Hf2GaP (P63/mmc)

Hf2GaP was modelled from Hf2GaN (P63/mmc; itself a constructed crystal) by replacing N by P.

Method
Structure relaxed by r2SCAN in our DFT code. Relaxed separately: the hybrid HSE06 (our DFT code), PBEsol (our DFT code) and the machine-learned potential MACE-MPA-0.

Computing times, on virtual CPUs of a shared AMD EPYC server
Method | k-points | One run
r2SCAN (our DFT code) | 13×13×3 | 74 s on 1 CPU
r2SCAN (VASP) | 13×13×3 | not given
PBEsol (our DFT code) | 13×13×3 | 54 s on 1 CPU
LAK (VASP) | 13×13×3 | not given
r2SCAN-L (VASP) | 13×13×3 | not given
HSE06 (our DFT code) | 11×11×3 | 70 s on 8 CPUs
MACE-MPA-0 | n/a | under 1 s on 1 CPU
One run is the wall time to compute the 8-atom cell from scratch, at fixed geometry with those k-points, plus any analysis of its bands, orbitals and charges, which differs between methods.

The formation energy's elemental references include orthorhombic P. HSE06 tends to make a metal's bands too wide and its moments too large, so a GGA is often nearer to measurement. The density of states is a broadened average over interpolated bands, and can be 20% or more from the value at the Fermi level itself.

Structure
data_Hf2GaP
_symmetry_space_group_name_H-M 'P63/mmc'
_symmetry_Int_Tables_number 194
_cell_length_a 3.551
_cell_length_b 3.551
_cell_length_c 13.903
_cell_angle_alpha 90
_cell_angle_beta 90
_cell_angle_gamma 120
loop_
_atom_site_label
_atom_site_fract_x
_atom_site_fract_y
_atom_site_fract_z
P1 0 0 0
Ga1 0.3333 0.6667 0.25
Hf1 0.6667 0.3333 0.1072

Properties
Property | r2SCAN | HSE06 | PBEsol | MACE-MPA-0
Formation energy (eV/atom) | −0.907 | −0.925 | −0.875 | −0.823
Volume per atom (Å³) | 18.97 | 19.05 | 18.56 | 19.21
Bulk modulus (GPa) | n/a | 125 | 127 | 115
Density of states at E_F (states/eV per atom) | 0.36 | 0.26 | 0.35 | n/a
Shear modulus (GPa) | n/a | 71 | 66 | 64
Debye temperature from elasticity (K) | n/a | 331 | 318 | 316
Highest phonon at Γ (cm⁻¹) | 389 | 403 | 401 | 346

It has no band gap in r2SCAN, and the states at the Fermi level are mainly Hf d. It has none in HSE06 either.

Stability
At 0 K, r2SCAN finds no imaginary vibration at the zone centre.